Relaxed structures: P42/mnm ZnF2(100) on I-42d CuBSe2(101)

6 cells of ZnF2(100) on 3 of CuBSe2(101), with [02-1] along [1-3-1]; the film is strained by +2.6% and −3.7% in the plane and +1.0% along its normal. The learned potential PET-MAD placed the film on the substrate, for up to three pairs of terminations. DFT then relaxed up to 6 Å on each side of the interface, with the rest of the substrate held and the rest of the film rigid, and the same atoms of each slab alone.

The interface (24 B, 24 Cu, 96 F, 48 Se and 48 Zn atoms), relaxed in r2SCAN+rVV10:
240
Lattice="7.91 5.4954 0 -7.91 5.4954 0 0 0 50.4" pbc="T T F"
Se -3.991 6.02 6.64
Se 1.282 6.02 6.64
Se 6.555 6.02 6.64
Se -1.547 3.812 7.337
Se 3.727 3.812 7.337
Se 1.09 9.307 7.337
B -2.347 1.992 7.523
B -4.984 7.487 7.523
B 0.29 7.487 7.523
B -2.644 5.412 8.057
B 2.629 5.412 8.057
B -0.008 10.907 8.057
Se 1.237 1.632 8.453
Se -1.399 7.128 8.453
Se 3.874 7.128 8.453
Cu -0.058 3.471 9.185
Cu -2.695 8.966 9.185
Cu 2.579 8.966 9.185
Se -3.705 5.069 9.812
Se 1.568 5.069 9.812
Se 6.841 5.069 9.812
Cu -5.27 6.785 10.344
Cu 0.004 6.785 10.344
Cu 5.277 6.785 10.344
Se -1.321 3.096 11.16
Se 3.953 3.096 11.16
Se 1.316 8.592 11.16
B -2.639 4.658 11.536
B 2.634 4.658 11.536
B -0.002 10.153 11.536
Se 1.075 0.86 12.104
Se -1.562 6.356 12.104
Se 3.712 6.356 12.104
B 0 2.55 12.682
B -2.637 8.046 12.682
B 2.637 8.046 12.682
Se -3.955 4.124 13.047
Se 1.318 4.124 13.047
Se -1.318 9.619 13.047
Cu -5.273 5.931 13.839
Cu 0 5.931 13.839
Cu 5.273 5.931 13.839
Se -1.075 2.125 14.417
Se -3.712 7.621 14.417
Se 1.562 7.621 14.417
Cu -2.637 3.815 14.996
Cu 2.637 3.815 14.996
Cu 0 9.311 14.996
Se -6.592 5.622 15.787
Se -1.318 5.622 15.787
Se 3.955 5.622 15.787
B 0 1.7 16.152
B -2.637 7.196 16.152
B 2.637 7.196 16.152
Se -4.198 3.39 16.731
Se 1.075 3.39 16.731
Se -1.562 8.886 16.731
B -5.273 5.08 17.309
B 0 5.08 17.309
B 5.273 5.08 17.309
Se -1.318 1.158 17.674
Se -3.955 6.654 17.674
Se 1.318 6.654 17.674
Cu -2.637 2.965 18.466
Cu 2.637 2.965 18.466
Cu 0 8.461 18.466
Se -6.368 4.656 19.038
Se -1.085 4.691 19.012
Se 4.191 4.64 19.058
Cu -0.045 0.811 19.634
Cu 2.631 6.329 19.645
Cu -2.733 6.317 19.705
Se 1.294 2.631 20.343
Se -1.34 8.107 20.404
Se 3.925 8.17 20.389
B 0.005 4.205 20.688
B -5.323 4.213 20.78
B 5.27 4.181 20.795
Se -4.33 5.915 21.446
Se 1.097 5.881 21.416
Se 6.309 5.888 21.352
B -2.658 2.149 21.892
B 2.486 2.146 21.963
B -0.066 7.615 21.963
Se -1.265 3.678 22.18
Se 3.909 3.647 22.35
Se 1.237 9.198 22.307
Cu -2.45 5.597 22.703
Cu 0.046 0.142 22.97
Cu 2.902 5.755 22.99
Cu 0.771 4.427 23.525
Se 1.337 1.958 23.705
Se -0.796 6.96 23.769
Se 4.632 7.289 23.773
Cu -2.958 7.745 23.847
Cu 2.622 8.23 23.829
F -1.788 4.388 25.125
F 6.485 4.546 25.131
F 3.218 5.237 25.131
F -3.848 6.47 25.276
F 1.43 8.004 25.469
F 0.804 4.555 25.584
Zn -5.777 6.714 25.884
Zn -0.556 8.419 25.894
Zn 4.77 4.728 26.089
Zn -0.65 3.233 26.187
Zn -3.353 4.739 26.18
Zn 1.807 6.203 26.313
F 0.15 1.481 26.668
F -5.253 4.909 26.768
F -2.533 8.519 26.911
F -2.576 3.075 27.053
F -0.029 6.752 27.068
F 0.102 9.567 27.448
F 2.712 2.213 27.49
F 2.924 5.023 27.484
F 5.486 5.901 27.483
F 2.734 7.613 27.605
F -2.596 5.787 27.685
F -0.01 3.931 27.906
Zn 7.28 5.728 28.382
Zn -3.347 7.512 28.447
Zn 1.922 9.301 28.371
Zn 4.559 7.482 28.494
Zn 1.936 3.817 28.585
Zn -0.735 5.715 28.583
F -4.159 3.701 29.345
F -6.731 5.551 29.256
F -1.448 1.833 29.351
F -1.542 7.36 29.417
F 3.791 3.562 29.482
F 1.106 5.523 29.453
F 6.434 4.606 29.878
F -4.16 6.4 29.909
F 1.127 8.271 29.897
F 1.156 2.741 29.992
F -1.508 4.605 30.014
F 3.806 6.421 29.959
Zn -0.701 2.933 30.84
Zn -3.338 4.765 30.84
Zn 4.572 4.765 30.84
Zn -5.975 6.597 30.84
Zn 1.935 6.597 30.84
Zn -0.701 8.429 30.84
F 0.109 1.308 31.779
F -2.527 3.14 31.779
F -5.164 4.972 31.779
F 2.746 4.972 31.779
F 0.11 6.804 31.779
F -2.527 8.635 31.779
F 2.747 2.227 32.262
F 0.11 4.059 32.262
F -2.526 5.891 32.262
F 5.384 5.891 32.262
F 2.747 7.723 32.262
F 0.11 9.555 32.262
Zn 1.935 3.849 33.205
Zn -0.701 5.681 33.205
Zn 7.209 5.681 33.205
Zn -3.338 7.512 33.205
Zn 4.572 7.512 33.205
Zn 1.935 9.344 33.205
F -1.511 1.81 34.143
F -4.148 3.642 34.143
F 3.762 3.642 34.143
F -6.784 5.474 34.143
F 1.125 5.474 34.143
F -1.511 7.306 34.143
F 1.125 2.724 34.628
F -1.512 4.556 34.628
F 6.398 4.556 34.628
F -4.148 6.388 34.628
F 3.762 6.388 34.628
F 1.125 8.22 34.628
Zn -0.701 2.933 35.569
Zn -3.338 4.765 35.569
Zn 4.572 4.765 35.569
Zn -5.975 6.597 35.569
Zn 1.935 6.597 35.569
Zn -0.701 8.429 35.569
F 0.109 1.308 36.508
F -2.527 3.14 36.508
F -5.164 4.972 36.508
F 2.746 4.972 36.508
F 0.11 6.804 36.508
F -2.527 8.635 36.508
F 2.747 2.227 36.992
F 0.11 4.059 36.992
F -2.526 5.891 36.992
F 5.384 5.891 36.992
F 2.747 7.723 36.992
F 0.11 9.555 36.992
Zn 1.935 3.849 37.934
Zn -0.701 5.681 37.934
Zn 7.209 5.681 37.934
Zn -3.338 7.512 37.934
Zn 4.572 7.512 37.934
Zn 1.935 9.344 37.934
F -1.493 1.841 38.832
F -4.13 3.673 38.832
F 3.78 3.673 38.832
F -6.766 5.505 38.832
F 1.143 5.505 38.832
F -1.493 7.336 38.832
F 1.141 2.761 39.403
F -1.495 4.593 39.403
F 6.415 4.592 39.403
F -4.132 6.424 39.403
F 3.778 6.424 39.403
F 1.141 8.256 39.403
Zn -0.708 2.926 40.3
Zn -3.345 4.758 40.3
Zn 4.565 4.758 40.3
Zn -5.981 6.59 40.3
Zn 1.929 6.59 40.3
Zn -0.708 8.422 40.3
F 0.059 1.231 41.164
F -2.577 3.063 41.164
F -5.214 4.895 41.164
F 2.696 4.895 41.164
F 0.059 6.726 41.164
F -2.577 8.558 41.164
F 2.659 2.11 41.833
F 0.022 3.942 41.833
F -2.614 5.774 41.833
F 5.296 5.774 41.833
F 2.659 7.606 41.833
F 0.022 9.438 41.833
Zn 1.974 3.875 42.702
Zn -0.662 5.707 42.702
Zn 7.248 5.707 42.702
Zn -3.299 7.539 42.702
Zn 4.611 7.539 42.702
Zn 1.974 9.371 42.702
F -1.64 1.599 43.644
F -4.276 3.431 43.644
F 3.634 3.431 43.644
F -6.913 5.263 43.644
F 0.997 5.263 43.644
F -1.64 7.095 43.644

The strained slab of P42/mnm ZnF2(100) alone (96 F and 48 Zn atoms), relaxed in r2SCAN+rVV10:
144
Lattice="7.91 5.4954 0 -7.91 5.4954 0 0 0 32" pbc="T T F"
F 0.971 2.503 6.756
F -1.665 4.335 6.757
F -4.302 6.166 6.756
F 3.609 6.167 6.756
F 0.972 7.998 6.756
F -1.664 9.831 6.756
Zn -0.685 2.951 7.696
Zn -3.322 4.783 7.696
Zn 4.589 4.784 7.695
Zn -5.959 6.615 7.696
Zn 1.952 6.615 7.695
Zn -0.685 8.447 7.697
F -2.661 2.999 8.549
F -5.297 4.831 8.55
F 2.613 4.831 8.549
F -0.024 6.663 8.549
F -2.661 8.495 8.55
F -0.023 1.169 8.55
F 2.657 2.126 9.236
F 0.021 3.958 9.236
F -2.616 5.79 9.236
F 5.294 5.79 9.236
F 2.658 7.621 9.235
F 0.02 9.453 9.238
Zn 1.898 3.834 10.094
Zn -0.739 5.666 10.094
Zn 7.171 5.666 10.095
Zn -3.375 7.497 10.094
Zn 4.535 7.497 10.094
Zn 1.898 9.329 10.094
F -1.525 1.84 10.986
F -4.161 3.672 10.986
F 3.748 3.671 10.986
F -6.798 5.504 10.985
F 1.112 5.504 10.985
F -1.525 7.336 10.986
F 1.111 2.751 11.557
F -1.525 4.583 11.557
F 6.385 4.583 11.558
F -4.162 6.415 11.557
F 3.748 6.415 11.557
F 1.111 8.247 11.557
Zn -0.736 2.922 12.454
Zn -3.372 4.753 12.454
Zn 4.537 4.753 12.454
Zn -6.009 6.585 12.454
Zn 1.901 6.585 12.454
Zn -0.736 8.417 12.454
F 0.075 1.296 13.393
F -2.562 3.128 13.393
F -5.198 4.96 13.393
F 2.712 4.96 13.393
F 0.075 6.792 13.393
F -2.561 8.624 13.393
F 2.712 2.216 13.877
F 0.076 4.047 13.877
F -2.561 5.879 13.877
F 5.349 5.879 13.877
F 2.712 7.711 13.877
F 0.076 9.543 13.877
Zn 1.901 3.837 14.819
Zn -0.736 5.669 14.819
Zn 7.174 5.669 14.819
Zn -3.372 7.501 14.819
Zn 4.538 7.501 14.819
Zn 1.901 9.332 14.819
F -1.546 1.799 15.758
F -4.182 3.631 15.758
F 3.728 3.631 15.758
F -6.819 5.462 15.758
F 1.091 5.462 15.758
F -1.546 7.294 15.758
F 1.091 2.712 16.242
F -1.546 4.544 16.242
F 6.364 4.544 16.242
F -4.183 6.376 16.242
F 3.727 6.376 16.242
F 1.091 8.208 16.242
Zn -0.736 2.922 17.183
Zn -3.372 4.753 17.183
Zn 4.537 4.753 17.183
Zn -6.009 6.585 17.183
Zn 1.901 6.585 17.183
Zn -0.736 8.417 17.183
F 0.075 1.296 18.123
F -2.562 3.128 18.123
F -5.198 4.96 18.123
F 2.712 4.96 18.123
F 0.075 6.792 18.123
F -2.561 8.624 18.123
F 2.712 2.216 18.606
F 0.076 4.047 18.606
F -2.561 5.879 18.606
F 5.349 5.879 18.606
F 2.712 7.711 18.606
F 0.076 9.543 18.606
Zn 1.901 3.837 19.548
Zn -0.736 5.669 19.548
Zn 7.174 5.669 19.548
Zn -3.372 7.501 19.548
Zn 4.538 7.501 19.548
Zn 1.901 9.332 19.548
F -1.527 1.829 20.447
F -4.164 3.661 20.447
F 3.746 3.661 20.447
F -6.801 5.493 20.447
F 1.109 5.493 20.447
F -1.527 7.325 20.447
F 1.107 2.749 21.017
F -1.53 4.581 21.017
F 6.38 4.581 21.017
F -4.166 6.413 21.017
F 3.744 6.413 21.017
F 1.107 8.244 21.017
Zn -0.742 2.914 21.914
Zn -3.379 4.746 21.914
Zn 4.531 4.746 21.914
Zn -6.016 6.578 21.914
Zn 1.894 6.578 21.914
Zn -0.742 8.41 21.914
F 0.025 1.219 22.779
F -2.612 3.051 22.779
F -5.248 4.883 22.779
F 2.662 4.883 22.779
F 0.025 6.715 22.779
F -2.612 8.546 22.779
F 2.625 2.099 23.447
F -0.012 3.93 23.447
F -2.649 5.762 23.447
F 5.261 5.762 23.447
F 2.625 7.594 23.447
F -0.012 9.426 23.447
Zn 1.94 3.864 24.317
Zn -0.696 5.695 24.317
Zn 7.213 5.695 24.317
Zn -3.333 7.527 24.317
Zn 4.577 7.527 24.317
Zn 1.94 9.359 24.317
F -1.674 1.588 25.258
F -4.311 3.42 25.258
F 3.599 3.42 25.258
F -6.947 5.251 25.258
F 0.962 5.251 25.258
F -1.674 7.083 25.258

The interface (24 B, 24 Cu, 96 F, 48 Se and 48 Zn atoms), relaxed in r2SCAN+rVV10:
240
Lattice="7.91 5.4954 0 -7.91 5.4954 0 0 0 51.2" pbc="T T F"
Se -3.314 2.655 6.797
Se 1.959 2.655 6.797
Se -0.678 8.151 6.797
Cu 0.083 1.523 7.067
Cu -2.554 7.018 7.067
Cu 2.72 7.018 7.067
Cu -5.023 3.924 7.849
Cu 0.25 3.924 7.849
Cu 5.524 3.924 7.849
Se -4.029 6.006 8.399
Se 1.244 6.006 8.399
Se 6.517 6.006 8.399
B -2.696 2.156 8.697
B 2.577 2.156 8.697
B -0.06 7.652 8.697
Se -1.565 3.82 9.326
Se 3.709 3.82 9.326
Se 1.072 9.315 9.326
B 0.003 0.025 9.895
B -2.634 5.52 9.895
B 2.639 5.52 9.895
Se 1.303 1.599 10.262
Se -1.333 7.095 10.262
Se 3.94 7.095 10.262
Cu -0.002 3.41 11.052
Cu -2.639 8.906 11.052
Cu 2.634 8.906 11.052
Se -3.711 5.089 11.627
Se 1.562 5.089 11.627
Se 6.835 5.089 11.627
Cu -5.273 6.781 12.201
Cu 0 6.781 12.201
Cu 5.273 6.781 12.201
Se -1.318 3.092 12.993
Se 3.955 3.092 12.993
Se 1.318 8.588 12.993
B -2.637 4.666 13.358
B 2.637 4.666 13.358
B 0 10.161 13.358
Se 1.075 0.86 13.937
Se -1.562 6.356 13.937
Se 3.712 6.356 13.937
B 0 2.55 14.515
B -2.637 8.046 14.515
B 2.637 8.046 14.515
Se -3.955 4.124 14.88
Se 1.318 4.124 14.88
Se -1.318 9.619 14.88
Cu -5.273 5.931 15.672
Cu 0 5.931 15.672
Cu 5.273 5.931 15.672
Se -1.075 2.125 16.25
Se -3.712 7.621 16.25
Se 1.562 7.621 16.25
Cu -2.637 3.815 16.828
Cu 2.637 3.815 16.828
Cu 0 9.311 16.828
Se -6.592 5.622 17.62
Se -1.318 5.622 17.62
Se 3.955 5.622 17.62
B 0 1.7 17.985
B -2.637 7.196 17.985
B 2.637 7.196 17.985
Se -4.198 3.39 18.563
Se 1.075 3.39 18.563
Se -1.562 8.886 18.563
B -5.284 5.081 19.129
B 0.003 5.093 19.149
B 5.255 5.081 19.14
Se -1.322 1.144 19.504
Se -3.97 6.661 19.503
Se 1.312 6.661 19.522
Cu -2.582 2.978 20.244
Cu 2.592 2.951 20.403
Cu -0.035 8.459 20.381
Se -6.343 4.686 20.851
Se -1.073 4.676 20.888
Se 4.19 4.674 20.87
Cu -2.666 6.317 21.449
Cu -0.144 0.725 21.503
Cu 2.595 6.343 21.507
Se 3.965 8.163 22.118
Se 1.142 2.575 22.238
Se -1.42 8.135 22.28
B -5.198 4.282 22.535
B 0.005 4.318 22.647
B 5.232 4.348 22.657
B 2.881 2.251 23.067
B 0.288 7.748 23.151
Se -4.162 5.942 23.25
Se 1.104 5.932 23.328
Se 6.34 5.9 23.358
B -2.672 2.144 23.655
Se 3.78 3.765 23.975
Se 1.358 9.23 23.964
Se -1.428 3.758 24.098
F 4.537 7.533 24.875
F -2.367 7.499 25.634
F -5.587 6.403 25.897
F 2.538 6.573 26.017
F -0.531 10.057 26.026
F -0.112 5.25 26.209
Zn -0.838 3.398 26.49
Zn -6.56 4.864 26.507
Zn -3.747 6.629 26.621
Zn 1.689 5.069 26.832
Zn 4.289 6.673 26.8
Zn -1.083 8.404 26.823
F -1.763 1.549 27.239
F 0.995 3.196 27.348
F -4.234 4.884 27.394
F 3.643 4.874 27.463
F 0.916 8.598 27.484
F -1.828 6.95 27.916
F -1.677 4.104 28.143
F -7.084 5.932 28.148
F -4.408 7.75 28.135
F 3.594 7.767 28.27
F -1.782 9.646 28.258
F 1.038 5.91 28.485
Zn 1.649 2.125 28.974
Zn -3.562 4.007 29.037
Zn 6.903 5.862 28.994
Zn 4.292 3.935 29.09
Zn -0.917 5.786 29.119
Zn 1.689 7.715 29.11
F -0.218 2.045 29.845
F 2.423 3.819 29.905
F -5.44 3.886 29.918
F 5.058 5.73 29.867
F -2.809 5.6 30.011
F -0.145 7.529 29.997
F -2.799 2.915 30.519
F -5.465 6.592 30.494
F -0.196 10.282 30.517
F -0.184 4.738 30.577
F 2.467 6.614 30.589
F -2.836 8.417 30.557
Zn -0.964 3.085 31.419
Zn -6.237 4.917 31.419
Zn 1.673 4.917 31.419
Zn -3.6 6.749 31.419
Zn 4.31 6.749 31.419
Zn -0.964 8.581 31.419
F -1.774 1.46 32.358
F 0.862 3.292 32.358
F -4.411 5.124 32.358
F 3.499 5.124 32.358
F -1.775 6.955 32.358
F 0.862 8.787 32.358
F -1.775 4.211 32.841
F -7.049 6.043 32.841
F 0.861 6.043 32.841
F -4.412 7.875 32.841
F 3.498 7.875 32.841
F -1.775 9.707 32.841
Zn 1.673 2.169 33.783
Zn -3.6 4.001 33.783
Zn 4.31 4.001 33.783
Zn -0.964 5.833 33.783
Zn 6.946 5.833 33.783
Zn 1.673 7.664 33.783
F -0.154 1.962 34.722
F -5.427 3.794 34.722
F 2.483 3.794 34.722
F -2.79 5.626 34.722
F 5.119 5.626 34.722
F -0.154 7.458 34.722
F -2.79 2.876 35.207
F -0.153 4.708 35.207
F -5.427 6.54 35.207
F 2.483 6.54 35.207
F -2.79 8.371 35.207
F -0.153 10.203 35.207
Zn -0.964 3.085 36.148
Zn -6.237 4.917 36.148
Zn 1.673 4.917 36.148
Zn -3.6 6.749 36.148
Zn 4.31 6.749 36.148
Zn -0.964 8.581 36.148
F -1.774 1.46 37.087
F 0.862 3.292 37.087
F -4.411 5.124 37.087
F 3.499 5.124 37.087
F -1.775 6.955 37.087
F 0.862 8.787 37.087
F -1.775 4.211 37.571
F -7.049 6.043 37.571
F 0.861 6.043 37.571
F -4.412 7.875 37.571
F 3.498 7.875 37.571
F -1.775 9.707 37.571
Zn 1.673 2.169 38.513
Zn -3.6 4.001 38.513
Zn 4.31 4.001 38.513
Zn -0.964 5.833 38.513
Zn 6.946 5.833 38.513
Zn 1.673 7.664 38.513
F -0.172 1.993 39.411
F -5.445 3.825 39.411
F 2.465 3.825 39.411
F -2.808 5.656 39.411
F 5.101 5.657 39.411
F -0.172 7.488 39.411
F -2.807 2.913 39.982
F -0.17 4.744 39.982
F -5.443 6.576 39.982
F 2.467 6.576 39.982
F -2.806 8.408 39.982
F -0.17 10.24 39.982
Zn -0.957 3.078 40.879
Zn -6.23 4.91 40.879
Zn 1.68 4.91 40.879
Zn -3.594 6.742 40.879
Zn 4.316 6.742 40.879
Zn -0.957 8.574 40.879
F -1.724 1.383 41.743
F 0.912 3.215 41.743
F -4.361 5.046 41.743
F 3.549 5.046 41.743
F -1.724 6.878 41.743
F 0.912 8.71 41.743
F -1.687 4.094 42.412
F -6.961 5.926 42.412
F 0.949 5.926 42.412
F -4.324 7.758 42.412
F 3.586 7.758 42.412
F -1.687 9.589 42.412
Zn 1.634 2.195 43.281
Zn -3.639 4.027 43.281
Zn 4.27 4.027 43.281
Zn -1.003 5.859 43.281
Zn 6.907 5.859 43.281
Zn 1.634 7.691 43.281
F -0.025 1.751 44.223
F 2.611 3.583 44.223
F -2.662 5.415 44.223
F 5.248 5.415 44.223
F -0.025 7.247 44.223
F 2.611 9.079 44.223
